Relaxed surfaces of RbAsS6 (P21/m)

Miller indices refer to the conventional cell with roughly a = 8.5 Å, b = 7.4 Å, c = 7.6 Å, beta = 115.5°. A slab's termination, or an adsorbate's site, needn't be the most stable one. Unless it was free, the lattice is the bulk crystal's, which may come from another functional.

A (011) slab (6 As, 6 Rb and 36 S atoms), relaxed in r2SCAN+rVV10 with the first 18 atoms held:
48
Lattice="8.4979 0 0 3.2828 10.0776 0 0 0 30.9595" pbc="T T F"
S 7.52 3.14 12.958
S 2.91 3.702 12.976
S 1.641 4.815 14.175
S 4.28 9.799 14.234
Rb 9.38 9.822 14.21
S 3.796 2.363 14.278
S 6.634 7.353 14.331
S 2.91 6.092 15.2
As 5.357 3.796 15.27
As 5.073 8.445 15.689
S 7.52 6.15 15.759
S 3.796 4.889 16.628
Rb 1.05 2.42 16.749
S 6.15 2.442 16.725
S 6.634 9.878 16.682
S 8.79 7.426 16.784
S 7.52 8.54 17.984
S 11.408 9.101 18.002
S 6.279 8.279 7.799
S 4.959 9.411 8.902
S 6.678 2.193 9.152
S 7.188 7.063 9.195
S 4.319 4.745 9.294
Rb 9.491 4.555 9.587
S 2.862 0.705 9.906
As 8.685 8.61 10.114
S 7.479 0.906 10.553
As 5.094 3.227 10.558
S 7.053 9.691 11.405
S 9.515 7.347 11.639
S 8.768 2.032 11.719
S 6.669 4.545 11.71
Rb 4.417 7.258 11.709
S 6.878 0.132 19.241
Rb 6.014 4.984 19.25
S 3.761 7.697 19.25
S 9.413 4.894 19.321
S 3.377 2.551 19.555
S 8.166 1.258 20.406
As 5.337 9.015 20.401
As 1.746 3.631 20.846
S 4.285 1.459 21.053
Rb 9.437 7.686 21.373
S 6.111 7.496 21.666
S 3.242 5.178 21.764
S 3.752 10.049 21.808
S 5.472 2.831 22.058
S 4.151 3.962 23.161

A (010) slab (4 As, 4 Rb and 24 S atoms), relaxed in r2SCAN+rVV10:
32
Lattice="7.6106 0 0 -3.6656 7.6667 0 0 0 30.4148" pbc="T T F"
S -2.517 5.702 7.615
S -1.249 7.313 7.842
S -2.099 4.413 9.167
As 1.265 0.755 9.558
Rb 1.17 5.325 9.893
S 2.659 2.307 9.975
S 4.655 5.295 10.835
S -1.75 6.921 11.252
S 5.445 0.477 11.642
S -0.936 2.134 11.627
S 6.027 3.268 13.231
Rb 2.63 2.176 13.391
S 1.308 5.332 13.416
As 2.75 6.916 13.381
S -0.855 2.246 14.883
S 5.504 0.613 15.062
S -1.559 7.054 15.353
S 4.8 5.421 15.532
As 1.195 0.751 17.034
S 2.637 2.334 16.999
Rb 1.315 5.491 17.024
S -2.082 4.399 17.184
S 4.881 5.533 18.787
S -1.5 7.19 18.773
S 5.695 0.746 19.162
S -0.71 2.371 19.579
S 1.286 5.36 20.44
Rb 2.775 2.341 20.522
As 2.68 6.912 20.857
S 6.044 3.254 21.248
S 5.194 0.354 22.573
S 6.462 1.965 22.799

A (110) slab (6 As, 6 Rb and 36 S atoms), relaxed in r2SCAN+rVV10:
48
Lattice="7.6106 0 0 -3.6656 10.6392 0 0 0 32.4031" pbc="T T F"
S 0.856 3.021 8.399
S 1.498 6.399 8.623
As 2.472 4.261 8.92
S 4.663 1.935 9.369
S 2.926 7.52 9.595
S 1.547 10.591 9.585
S 5.859 2.898 10.744
Rb 1.014 0.793 10.95
S 2.111 4.123 11.26
Rb -0.729 6.039 11.338
S 0.731 10.044 11.402
S 2.557 7.304 11.609
S 3.424 5.487 12.097
S 5.669 0.182 12.838
As 4.925 2.416 12.814
S -2.324 8.334 13.26
S -1.046 3.318 13.87
S 1.912 0.819 14.239
As -0.892 9.307 14.51
S 1.167 6.848 14.69
S 1.826 4.915 15.013
S 3.152 1.879 15.508
S 2.456 8.02 15.802
Rb 5.2 5.591 16.005
Rb 6.636 0.754 16.398
S -1.897 8.964 16.601
S 1.073 4.466 16.895
S 2.399 1.43 17.39
S -0.608 10.136 17.713
As 1.451 7.677 17.893
S 2.312 5.526 18.164
S 5.27 3.027 18.533
S 2.883 8.651 19.143
As -0.7 3.929 19.589
S -1.444 6.163 19.565
S 0.801 0.859 20.306
S -1.998 9.68 20.794
S -0.172 6.941 21.002
Rb 4.954 0.307 21.065
S 2.113 2.222 21.143
Rb 3.21 5.552 21.453
S 5.976 3.447 21.659
S -0.988 6.393 22.818
S -2.367 9.465 22.808
S -0.439 4.411 23.034
As 1.752 2.084 23.483
S -0.939 10.585 23.78
S 3.368 3.324 24.004

A (11-1) slab (6 As, 6 Rb and 36 S atoms), relaxed in r2SCAN+rVV10 with the first 18 atoms held:
48
Lattice="8.6222 0 0 -3.4822 10.0104 0 0 0 31.3439" pbc="T T F"
Rb 3.253 5.873 12.937
Rb 0.229 0.424 13.421
S 3.002 2.4 14.171
S 5.023 2.182 14.545
S -1.541 7.144 14.592
S 0.48 6.79 14.841
S 5.696 4.117 14.85
As 1.225 9.004 14.98
S 3.287 8.618 15.4
S 0.195 3.114 15.944
As 2.258 2.728 16.364
S 3.002 4.942 16.503
S -2.214 7.615 16.494
S 5.023 4.588 16.752
S -1.541 9.55 16.799
S 0.48 9.333 17.173
Rb 6.735 1.298 17.923
Rb 0.229 5.859 18.407
S 0.555 6.941 8.338
S -1.353 7.723 8.442
Rb 3.386 1.13 8.852
S 1.82 8.362 9.118
S 6.904 1.279 9.544
S 0.283 1.518 9.943
As 0.462 3.864 10.028
S 2.559 3.896 10.397
As -1.696 7.249 10.729
S 5.014 8.09 11.072
S 1.534 8.302 11.173
S 5.968 1.721 11.328
S 6.204 3.78 11.517
S -0.358 9.046 11.51
S -0.483 4.006 12.185
S 3.965 7.727 19.159
S 3.84 2.686 19.834
S -2.722 7.952 19.827
S 0.997 0.001 20.016
S 1.948 3.43 20.171
S 7.09 3.642 20.272
As 5.178 4.484 20.615
S 0.923 7.836 20.947
As 3.021 7.868 21.316
S 6.681 0.204 21.4
S 0.06 0.443 21.8
S 1.662 3.37 22.226
Rb 3.578 0.591 22.492
S 4.835 4.009 22.902
S 2.927 4.792 23.006

A (11-1) slab (10 As, 10 Rb and 60 S atoms), relaxed in r2SCAN+rVV10 with the first 18 atoms held:
80
Lattice="8.6222 0 0 -3.4822 10.0104 0 0 0 41.3172" pbc="T T F"
Rb 6.735 1.298 17.923
Rb 0.229 5.859 18.407
S 3.002 7.835 19.158
S 5.023 7.618 19.532
S 1.941 2.569 19.579
S 3.962 2.216 19.827
S -2.926 9.553 19.837
As 4.707 4.429 19.966
S 6.77 4.043 20.387
S 0.195 8.55 20.93
As 2.258 8.164 21.351
S 6.485 0.367 21.49
S 1.268 3.04 21.48
S 8.505 0.013 21.739
S 1.941 4.975 21.786
S 3.962 4.758 22.16
Rb -1.887 6.734 22.91
Rb 3.711 1.285 23.394
S 0.539 7.177 8.333
S -1.36 7.974 8.488
Rb 3.386 1.338 8.9
S 1.832 8.556 9.145
S 6.952 1.48 9.498
S 0.31 1.751 9.973
As 0.484 4.093 10.113
S 2.566 4.082 10.554
As -1.68 7.471 10.774
S 5.038 8.32 11.146
S 1.559 8.435 11.199
S 5.96 1.882 11.263
S 6.168 3.941 11.496
S -0.309 9.229 11.566
S -0.55 4.191 12.24
Rb 3.451 6.038 13.1
Rb 0.019 0.753 13.451
S 2.871 2.488 14.158
S 4.881 2.126 14.467
S -1.512 7.107 14.505
S 5.688 4 14.812
S 0.517 6.823 14.762
As 1.157 9.067 14.944
S 3.232 8.758 15.383
S 0.176 3.24 16.039
As 2.232 2.772 16.388
S -2.225 7.536 16.393
S 3.102 4.944 16.559
S 5.104 4.46 16.743
S -1.642 9.499 16.729
S 0.379 9.342 17.135
S 6.585 3.251 24.183
S -0.016 3.094 24.589
S 1.86 8.133 24.575
S 3.862 7.649 24.758
S 0.567 5.057 24.925
As 4.732 9.821 24.929
S -1.834 9.353 25.278
S 3.732 3.835 25.935
As 5.807 3.526 26.374
S 1.276 8.593 26.505
S 6.447 5.771 26.555
S -0.145 5.486 26.813
S 5.566 0.457 26.851
S 7.576 0.095 27.159
Rb 1.806 1.83 27.867
Rb 3.514 6.556 28.218
S -1.107 8.402 29.077
S 7.273 3.364 29.751
S 0.797 8.652 29.821
S 4.487 0.701 30.054
S 5.406 4.158 30.118
S 1.926 4.273 30.171
As 0.023 5.122 30.543
S 4.398 8.511 30.764
As -2.141 8.5 31.204
S 1.514 0.832 31.344
S 3.494 1.102 31.82
S 5.132 4.037 32.173
Rb 7.06 1.245 32.417
S -0.298 4.619 32.83
S 6.425 5.416 32.985

A (001) slab (4 As, 4 Rb and 24 S atoms), relaxed in r2SCAN+rVV10:
32
Lattice="7.3765 0 0 0 8.4979 0 0 0 30.0015" pbc="T T F"
S 3.883 5.53 7.95
S 7.182 5.53 7.95
S 5.532 6.756 8.124
As 5.532 2.957 9.378
S 3.819 4.5 9.739
S 7.246 4.5 9.739
S 5.532 2.111 11.353
S 1.844 7.364 11.53
Rb 5.532 7.243 11.562
Rb 1.844 2.305 11.723
S 0.109 5.039 13.367
S 3.58 5.039 13.367
As 1.844 6.619 13.524
S 3.905 0.369 14.721
S 7.16 0.369 14.721
S 5.532 1.645 14.792
S 1.844 2.988 15.209
S 0.216 4.264 15.28
S 3.472 4.264 15.28
As 5.532 6.512 16.478
S 3.797 8.092 16.634
S 7.268 8.092 16.634
Rb 5.532 2.328 18.278
Rb 1.844 5.888 18.439
S 5.532 5.767 18.472
S 1.844 2.522 18.649
S 0.131 0.134 20.263
S 3.557 0.134 20.263
As 1.844 1.677 20.624
S 1.844 6.375 21.877
S 0.195 7.601 22.051
S 3.493 7.601 22.051

A (10-2) slab (6 As, 6 Rb and 36 S atoms), relaxed in r2SCAN+rVV10:
48
Lattice="7.3765 0 0 0 15.336 0 0 0 25.5804" pbc="T T F"
S 3.894 9.639 7.665
S 7.171 9.639 7.665
As 5.532 6.755 8.153
S 1.844 2.234 8.273
S 5.532 10.735 8.282
Rb 5.532 2.129 8.547
S 0.113 14.663 8.697
S 3.575 14.663 8.697
S 3.811 8.074 9.012
S 7.254 8.074 9.012
S 1.844 11.948 9.192
As 1.844 0.579 9.632
S 5.532 5.245 9.681
Rb 1.844 5.289 9.858
S 0.223 13 9.92
S 3.465 13 9.92
S 3.89 1.96 11.775
S 7.175 1.96 11.775
Rb 5.532 9.854 11.8
S 1.844 9.862 12.04
As 5.532 14.37 12.093
S 5.532 3.051 12.424
S 0.124 7.001 12.552
S 3.565 7.001 12.552
S 3.812 0.32 13.029
S 7.253 0.32 13.029
S 1.844 4.271 13.156
As 1.844 8.287 13.487
S 5.532 12.796 13.54
S 0.202 5.362 13.806
S 3.487 5.362 13.806
Rb 1.844 12.803 13.78
Rb 5.532 2.032 15.723
S 3.912 9.657 15.66
S 7.153 9.657 15.66
S 1.844 2.077 15.9
As 5.532 6.743 15.948
S 5.532 10.709 16.389
S 0.122 14.583 16.568
S 3.566 14.583 16.568
S 3.802 7.995 16.884
S 7.263 7.995 16.884
Rb 1.844 5.192 17.034
S 5.532 5.087 17.307
S 1.844 11.922 17.298
As 1.844 0.566 17.427
S 0.205 13.018 17.915
S 3.483 13.018 17.915

A (100) slab (4 As, 4 Rb and 24 S atoms), relaxed in r2SCAN+rVV10:
32
Lattice="7.3765 0 0 0 7.6106 0 0 0 30.0727" pbc="T T F"
S 5.532 5.456 7.902
S 1.844 1.221 8.89
S 3.879 4.821 8.975
S 7.186 4.821 8.975
Rb 5.532 1.292 9.086
As 1.844 2.658 10.447
S 3.816 6.076 10.613
S 7.248 6.076 10.613
S 0.121 1.793 11.8
S 3.567 1.793 11.8
As 5.532 5.141 11.899
S 0.21 3.131 13.37
S 3.478 3.131 13.37
Rb 1.844 6.648 13.466
S 5.532 6.573 13.488
S 1.844 2.498 14.475
S 5.532 1.726 15.598
Rb 5.532 5.187 16.607
S 1.844 5.262 16.584
S 3.899 1.094 16.703
S 7.166 1.094 16.703
As 1.844 6.694 18.174
S 3.809 2.431 18.273
S 7.256 2.431 18.273
S 0.128 5.759 19.46
S 3.56 5.759 19.46
As 5.532 1.566 19.626
Rb 1.844 2.932 20.987
S 0.191 7.014 21.097
S 3.497 7.014 21.097
S 5.532 3.003 21.183
S 1.844 6.379 22.171

A (10-1) slab (4 As, 4 Rb and 24 S atoms), relaxed in r2SCAN+rVV10:
32
Lattice="7.3765 0 0 0 8.6222 0 0 0 28.2811" pbc="T T F"
S 1.844 6.455 7.806
S 0.112 0.475 8.583
S 3.576 0.475 8.583
S 0.216 7.059 8.913
S 3.473 7.059 8.913
S 1.844 3.247 9.413
Rb 5.532 3.181 9.577
As 1.844 1.178 9.971
As 5.532 7.387 11.503
S 5.532 5.333 12.12
Rb 1.844 5.388 12.068
S 3.898 1.529 12.496
S 7.167 1.529 12.496
S 3.813 8.128 12.902
S 7.251 8.128 12.902
S 5.532 2.201 13.58
S 1.844 2.939 14.701
S 0.125 5.634 15.379
S 3.563 5.634 15.379
S 0.21 3.611 15.785
S 3.478 3.611 15.785
S 1.844 8.429 16.161
Rb 5.532 8.375 16.213
As 1.844 6.376 16.778
As 5.532 3.962 18.31
Rb 1.844 1.959 18.704
S 5.532 1.893 18.868
S 3.904 6.703 19.368
S 7.161 6.703 19.368
S 3.8 4.665 19.698
S 7.265 4.665 19.698
S 5.532 7.307 20.475

A (021) slab (8 As, 8 Rb and 48 S atoms), relaxed in r2SCAN+rVV10 with the first 24 atoms held:
64
Lattice="8.4979 0 0 -1.9323 15.5881 0 0 0 30.277" pbc="T T F"
S 7.079 1.954 12.58
As -0.142 5.623 12.837
S 1.864 9.861 12.789
S 3.574 4.306 13.545
S -0.292 12.215 13.483
S 1.419 6.66 14.238
As 3.424 10.897 14.191
S 4.702 14.567 14.448
S 0.978 13.093 14.865
S 2.305 4.973 15.039
S 4.28 1.326 15.146
Rb 0.882 1.355 15.13
Rb -0.882 9.118 15.147
S 4.218 9.146 15.131
S 6.193 5.499 15.238
S 5.588 12.968 15.412
S 1.864 11.494 15.829
S 7.079 3.812 16.039
As 3.141 15.163 16.086
S 4.924 6.166 16.732
S -1.641 13.845 16.794
As 0.142 4.849 17.44
S 6.634 0.611 17.488
S 1.419 8.518 17.698
S 4.668 11.277 7.759
S 5.502 9.544 8.504
S 6.27 1.851 8.694
S 2.393 13.582 8.912
Rb -0.951 13.36 9.115
As 3.151 11.687 9.499
S 7.189 0.24 9.6
S 6.848 10.127 9.947
S 4.97 2.549 10.131
As 0.192 1.392 10.973
S 4.782 12.434 11.037
S 1.415 5.072 11.161
S 6.167 3.491 11.537
S 5.687 10.656 11.581
S 7.531 7.414 12.028
S 0.978 11.549 11.992
Rb 2.488 15.152 11.968
S -0.899 15.27 11.962
S 2.304 3.481 12.129
Rb 4.17 7.389 12.072
S 6.193 6.991 18.148
S 0.967 3.058 18.249
Rb 4.328 3.083 18.205
S -1.034 10.79 18.315
Rb 4.078 10.908 18.309
S 5.588 14.512 18.285
S 2.331 6.981 18.74
S 0.878 15.404 18.696
S 7.083 5.4 19.116
S 1.784 13.626 19.24
As -0.192 9.08 19.304
S 3.528 7.923 20.146
S 1.65 0.345 20.33
S 1.309 10.232 20.677
As 3.414 14.373 20.778
Rb -0.982 12.7 21.162
S 4.173 12.478 21.365
S 2.228 8.621 21.583
S 2.996 0.928 21.773
S 1.897 14.783 22.518

A (11-1) slab (6 As, 6 Rb and 36 S atoms), relaxed in r2SCAN+rVV10:
48
Lattice="8.6222 0 0 -3.4822 10.0104 0 0 0 30.3761" pbc="T T F"
Rb 5.367 4.893 8.461
S -0.615 6.939 8.568
S 1.426 6.666 8.779
S 7.078 1.658 9.128
S 2.147 8.574 9.07
S 0.475 1.289 9.312
As 1.171 3.519 9.5
S 3.193 3.23 10.124
S 5.329 7.654 10.475
As -1.207 7.28 10.811
S -0.392 9.462 10.922
S 6.373 2.049 11.034
S 1.617 8.999 11.019
S 6.978 4.003 11.4
S 0.398 3.85 11.667
Rb 3.226 5.846 12.509
Rb 0.293 0.385 12.903
S 2.989 2.39 13.779
S -1.54 7.154 14.049
S 5.018 2.184 14.102
S 0.48 6.808 14.285
S 5.684 4.12 14.418
As 1.241 9.019 14.407
S 3.291 8.615 14.869
S 0.191 3.118 15.507
As 2.241 2.713 15.97
S -2.202 7.612 15.958
S 3.002 4.925 16.092
S 5.022 4.578 16.327
S -1.536 9.549 16.274
S 0.493 9.342 16.597
Rb 6.671 1.336 17.474
Rb 0.257 5.886 17.867
S 3.084 7.882 18.709
S 5.126 7.729 18.976
S -2.891 9.683 19.342
S 1.865 2.733 19.357
S 3.874 2.27 19.455
As 4.69 4.452 19.565
S 6.775 4.078 19.901
S 0.289 8.502 20.252
As 2.311 8.214 20.876
S 6.489 0.432 21.064
S 8.509 0.064 21.248
S 1.336 3.158 21.306
S 2.056 5.066 21.597
S 4.097 4.793 21.808
Rb -1.885 6.839 21.915

A (131) slab (12 As, 12 Rb and 72 S atoms), relaxed in r2SCAN+rVV10 with the first 48 atoms held:
96
Lattice="13.6356 0 0 5.2454 14.8057 0 0 0 31.3515" pbc="T T F"
S 17.968 14.593 12.585
S 11.563 2.977 12.742
S 9.349 6.695 12.87
S 8.366 9.803 13.073
S 4.395 10.473 13.07
S 1.898 2.636 13.319
As 14.233 5.727 13.426
Rb 7.252 13.085 13.451
Rb 5.336 5.361 13.636
As 11.99 12.719 13.662
S 5.444 1.004 13.769
S 8.192 7.973 14.018
S 4.222 8.643 14.014
S 16.874 11.751 14.218
S 9.414 0.663 14.346
S 8.255 3.852 14.503
S 11.674 10.883 14.717
S 10.515 14.072 14.874
S 3.055 2.984 15.002
S 15.708 6.092 15.205
S 11.737 6.763 15.202
S 14.486 13.732 15.451
As 7.94 2.017 15.558
Rb 14.593 9.375 15.583
Rb 12.678 1.65 15.768
As 5.696 9.008 15.794
S 4.395 12.1 15.901
S 1.898 4.263 16.15
S 11.563 4.933 16.146
S 10.58 8.041 16.35
S 8.366 11.759 16.478
S 1.962 0.142 16.635
S 5.38 7.173 16.849
S 4.222 10.362 17.006
S 15.643 14.08 17.134
S 9.414 2.382 17.337
S 5.444 3.053 17.334
S 8.192 10.021 17.583
Rb 8.3 5.665 17.715
As 6.892 13.113 17.689
As 13.038 5.298 17.926
Rb 11.63 12.746 17.9
S 11.737 8.389 18.033
S 9.24 0.553 18.282
S 5.27 1.223 18.278
S 4.287 4.331 18.482
S 15.708 8.049 18.61
S 14.549 11.238 18.767
S 14.883 11.713 7.757
S 8.503 0.076 8.366
S 14.719 9.876 8.68
S 11.79 2.998 8.756
As 13.312 12.931 9.022
Rb 17.788 12.696 9.661
S 11.692 1.204 9.772
S 10.598 4.251 9.872
S 8.39 8.109 10.029
S 15.791 10.018 10.427
S 7.211 11.396 10.357
S 10.76 14.165 10.906
S 14.617 13.011 11.007
S 8.194 6.406 11.17
Rb 8.533 1.641 11.301
As 6.913 9.498 11.255
As 13.1 1.64 11.567
S 11.698 4.679 11.574
Rb 11.609 9.072 11.662
S 14.566 11.074 11.728
S 10.535 12.356 11.874
S 4.359 0.661 12.027
S 2.065 4.356 12.182
S 14.534 7.601 12.471
S 12.737 3.424 18.881
S 11.57 6.67 19.169
S 9.277 10.364 19.324
S 8.346 13.475 19.477
S 17.951 14.758 19.624
Rb 2.027 1.953 19.689
S 15.573 6.346 19.778
As 14.171 9.385 19.784
As 6.723 1.528 20.097
Rb 5.103 9.385 20.05
S 5.441 4.619 20.181
S 17.899 12.82 20.344
S 8.121 11.666 20.445
S 11.48 1.008 20.925
S 11.67 14.435 20.995
S 5.246 2.916 21.323
S 3.038 6.774 21.48
S 15.579 9.822 21.58
Rb 14.729 13.135 21.691
As 5.57 12.9 22.329
S 15.481 8.027 22.596
S 12.553 1.149 22.672
S 5.132 10.949 22.986
S 17.634 14.118 23.595

A (13-2) slab (12 As, 12 Rb and 72 S atoms), relaxed in r2SCAN+rVV10 with the first 42 atoms held:
96
Lattice="15.336 0 0 7.46 13.5902 0 0 0 30.5668" pbc="T T F"
S 11.972 12.103 12.506
S 5.455 8.588 12.834
S 9.881 1.651 12.926
S 15.853 7.737 12.99
S 17.564 11.182 13.101
S 5.371 4.025 13.335
S 7.082 7.47 13.446
S 13.054 13.556 13.511
S 17.479 6.619 13.603
S 10.963 3.104 13.93
Rb 2.318 2.772 14.145
As 6.97 2.83 14.107
S 8.115 13.063 14.223
S 14.681 12.538 14.279
As 8.366 9.181 14.394
Rb 13.018 9.24 14.356
S 19.709 8.907 14.571
S 13.193 5.393 14.899
S 9.742 12.046 14.991
S 8.254 4.541 15.056
S 9.965 7.987 15.166
S 13.108 0.829 15.4
S 14.819 4.275 15.511
S 20.791 10.36 15.576
S 9.881 3.424 15.668
S 10.824 13.499 15.995
Rb 17.515 13.166 16.21
As 22.168 13.225 16.172
S 7.082 9.343 16.344
S 15.853 9.868 16.288
Rb 5.42 6.045 16.421
As 16.103 5.986 16.459
S 12.111 5.712 16.637
S 5.594 2.197 16.964
S 15.991 1.346 17.121
S 17.479 8.851 17.056
S 17.702 4.791 17.231
S 12.97 11.224 17.466
S 7.221 1.08 17.576
S 13.193 7.165 17.641
S 2.282 0.228 17.733
S 18.561 10.304 18.06
S 7.883 9.262 7.801
S 9.475 8.064 8.334
S 13.102 1.137 8.529
Rb 9.846 12.402 8.726
S 14.764 0.224 9.343
S 10.741 9.25 9.441
S 20.505 10.567 9.452
As 6.71 9.159 9.832
S 15.738 5.978 10.03
S 11.925 1.542 10.171
As 15.901 2.07 10.25
Rb 17.609 9.148 10.375
S 17.327 4.894 10.788
S 13.046 11.811 10.765
S 8.172 10.607 10.991
S 12.866 3.123 11.122
S 2.161 0.977 11.15
S 9.843 9.427 11.303
S 14.681 10.692 11.345
S 12.904 7.387 11.424
S 18.507 6.229 11.835
As 14.487 6.095 12.015
S 14.474 2.275 12.098
S 8.242 2.634 12.146
Rb 9.959 5.95 12.283
As 15.972 12.399 12.329
Rb 20.637 12.498 12.342
Rb 9.897 9.909 18.225
As 14.562 10.007 18.237
Rb 13.114 2.867 18.283
S 14.831 6.182 18.421
S 8.599 6.541 18.468
As 8.586 2.722 18.552
S 4.567 2.587 18.732
S 10.17 1.429 19.143
S 15.853 11.715 19.222
S 20.69 12.979 19.264
S 10.207 5.693 19.445
S 5.577 7.839 19.416
S 7.025 11.799 19.576
S 5.746 3.922 19.779
S 17.487 10.595 19.801
Rb 12.924 13.259 20.192
As 7.173 6.746 20.317
S 11.148 7.274 20.395
S 7.335 2.839 20.537
As 8.487 13.248 20.735
S 10.028 11.84 21.114
S 19.792 13.157 21.126
S 8.309 8.592 21.224
Rb 20.688 10.004 21.841
S 9.971 7.679 22.038
S 13.598 0.752 22.233
S 7.314 13.145 22.765
